Relaxed structures: Fm-3m CaTe(100) on Pnma Sr2Ge(100)

5 cells of CaTe(100) on 2 of Sr2Ge(100), with [031] along [001]; the film is strained by +2.2% and −4.8% in the plane and +0.7% along its normal. The learned potential PET-MAD placed the film on the substrate, for up to three pairs of terminations. DFT then relaxed up to 6 Å on each side of the interface, with the rest of the substrate held and the rest of the film rigid, and the same atoms of each slab alone.

The interface (30 Ca, 24 Ge, 48 Sr and 30 Te atoms), relaxed in r2SCAN+rVV10:
132
Lattice="0 9.5694 0 -10.2805 0 0 0 0 56" pbc="T T F"
Sr -8.994 7.729 6.857
Sr -3.854 7.729 6.857
Sr -8.996 3.782 7.34
Sr -3.856 3.782 7.34
Ge -6.424 5.863 8.088
Ge -1.284 5.863 8.088
Ge -8.993 0.982 8.561
Ge -3.853 0.982 8.561
Sr -6.422 8.996 9.212
Sr -1.282 8.996 9.212
Sr -6.419 3.115 10.188
Sr -1.279 3.115 10.188
Sr -8.991 6.472 10.55
Sr -3.851 6.472 10.55
Sr -8.996 0.746 11.715
Sr -3.856 0.746 11.715
Ge -6.425 8.595 12.416
Ge -1.285 8.595 12.416
Ge -8.995 3.81 12.473
Ge -3.855 3.81 12.473
Sr -6.425 5.537 13.24
Sr -1.285 5.537 13.24
Sr -6.425 1.677 14.322
Sr -1.285 1.677 14.322
Sr -8.995 7.893 14.623
Sr -3.855 7.893 14.623
Sr -8.995 4.032 15.705
Sr -3.855 4.032 15.705
Ge -8.995 0.974 16.529
Ge -3.855 0.974 16.529
Ge -6.425 5.759 16.471
Ge -1.285 5.759 16.471
Sr -6.425 8.817 17.295
Sr -1.285 8.817 17.295
Sr -6.425 3.108 18.377
Sr -1.285 3.108 18.377
Sr -8.995 6.461 18.678
Sr -3.855 6.461 18.678
Sr -8.995 0.753 19.76
Sr -3.855 0.753 19.76
Ge -6.425 8.595 20.527
Ge -1.285 8.595 20.527
Ge -8.995 3.81 20.584
Ge -3.855 3.81 20.584
Sr -6.425 5.537 21.351
Sr -1.285 5.537 21.351
Sr -6.425 1.677 22.432
Sr -1.285 1.677 22.432
Sr -8.995 7.893 22.733
Sr -3.855 7.893 22.733
Sr -8.995 4.032 23.815
Sr -3.855 4.032 23.815
Ge -8.995 0.974 24.639
Ge -3.855 0.974 24.639
Ge -6.425 5.759 24.582
Ge -1.285 5.759 24.582
Sr -6.421 8.802 25.404
Sr -1.296 8.79 25.4
Sr -6.386 3.104 26.461
Sr -1.334 3.12 26.48
Sr -9.104 6.418 26.901
Sr -3.939 6.423 26.982
Sr -8.965 0.601 27.85
Sr -3.772 0.567 27.922
Ge -6.387 8.735 28.534
Ge -1.19 8.496 28.561
Ge -3.849 3.714 28.817
Ge -9.013 3.743 29.072
Sr -1.433 5.616 29.734
Sr -6.789 6.038 29.83
Sr -6.298 2.133 30.035
Sr -1.069 1.78 30.177
Ca -8.949 3.83 32.791
Te -1.704 4.762 33.009
Te -7.849 6.651 33.011
Ca -0.714 7.722 33.04
Te -3.781 8.615 33.013
Te -9.989 0.984 33.106
Ca -6.85 9.472 33.147
Te -5.909 2.856 33.185
Ca -4.715 5.712 33.208
Ca -2.913 1.929 33.358
Te -8.936 3.82 36.23
Te -0.686 7.655 36.243
Ca -3.775 8.593 36.249
Ca -9.944 0.959 36.286
Ca -5.904 2.86 36.335
Ca -1.68 4.785 36.276
Te -4.79 5.713 36.302
Ca -7.897 6.663 36.252
Te -6.872 9.535 36.291
Te -2.776 1.921 36.368
Te -9.953 0.945 39.471
Ca -2.756 1.902 39.471
Te -5.84 2.859 39.471
Ca -8.924 3.816 39.471
Te -1.728 4.773 39.471
Ca -4.812 5.73 39.471
Te -7.896 6.686 39.471
Ca -0.7 7.643 39.471
Te -3.784 8.6 39.471
Ca -6.868 9.557 39.471
Ca -9.953 0.945 42.673
Te -2.756 1.902 42.673
Ca -5.84 2.859 42.673
Te -8.924 3.816 42.673
Ca -1.728 4.773 42.673
Te -4.812 5.73 42.673
Ca -7.896 6.686 42.673
Te -0.7 7.643 42.673
Ca -3.784 8.6 42.673
Te -6.868 9.557 42.673
Te -9.948 0.946 45.835
Te -5.836 2.86 45.835
Te -1.724 4.774 45.835
Te -7.892 6.688 45.835
Te -3.78 8.602 45.835
Ca -2.747 1.901 45.894
Ca -8.915 3.815 45.894
Ca -4.803 5.729 45.894
Ca -0.691 7.643 45.894
Ca -6.859 9.556 45.894
Ca -9.941 0.945 48.938
Ca -5.829 2.858 48.938
Ca -1.717 4.772 48.938
Ca -7.885 6.686 48.938
Ca -3.773 8.6 48.938
Te -2.745 1.902 49.12
Te -8.914 3.816 49.12
Te -4.801 5.73 49.12
Te -0.689 7.644 49.12
Te -6.858 9.557 49.12

The strained slab of Fm-3m CaTe(100) alone (30 Ca and 30 Te atoms), relaxed in r2SCAN+rVV10:
60
Lattice="0 9.5694 0 -10.2805 0 0 0 0 30.24" pbc="T T F"
Te -9.937 0.953 7.073
Te -5.824 2.867 7.073
Te -1.712 4.781 7.073
Te -7.881 6.695 7.073
Te -3.768 8.609 7.073
Ca -2.74 1.91 7.255
Ca -8.908 3.824 7.255
Ca -4.796 5.738 7.255
Ca -0.684 7.652 7.255
Ca -6.852 9.565 7.255
Ca -9.938 0.951 10.299
Ca -5.825 2.865 10.299
Ca -1.713 4.779 10.299
Ca -7.881 6.692 10.299
Ca -3.769 8.606 10.299
Te -2.742 1.909 10.357
Te -8.91 3.823 10.357
Te -4.798 5.737 10.357
Te -0.686 7.65 10.357
Te -6.854 9.564 10.357
Te -9.943 0.953 13.519
Ca -2.747 1.91 13.519
Te -5.831 2.867 13.519
Ca -8.915 3.824 13.519
Te -1.719 4.78 13.519
Ca -4.803 5.737 13.519
Te -7.887 6.694 13.519
Ca -0.691 7.651 13.519
Te -3.775 8.608 13.519
Ca -6.859 9.565 13.519
Ca -9.943 0.953 16.72
Te -2.747 1.91 16.72
Ca -5.831 2.867 16.72
Te -8.915 3.824 16.72
Ca -1.719 4.78 16.72
Te -4.803 5.737 16.72
Ca -7.887 6.694 16.72
Te -0.691 7.651 16.72
Ca -3.775 8.608 16.72
Te -6.859 9.565 16.72
Te -9.939 0.954 19.882
Ca -2.738 1.909 19.941
Te -5.827 2.868 19.882
Ca -8.906 3.823 19.941
Te -1.715 4.782 19.882
Ca -4.794 5.737 19.941
Te -7.883 6.696 19.882
Ca -0.682 7.651 19.941
Te -3.771 8.61 19.882
Ca -6.85 9.564 19.941
Ca -9.932 0.953 22.985
Ca -5.82 2.866 22.985
Ca -1.708 4.78 22.985
Ca -7.876 6.694 22.985
Ca -3.764 8.608 22.985
Te -2.736 1.91 23.167
Te -8.905 3.824 23.167
Te -4.792 5.738 23.167
Te -0.68 7.652 23.167
Te -6.848 9.565 23.167
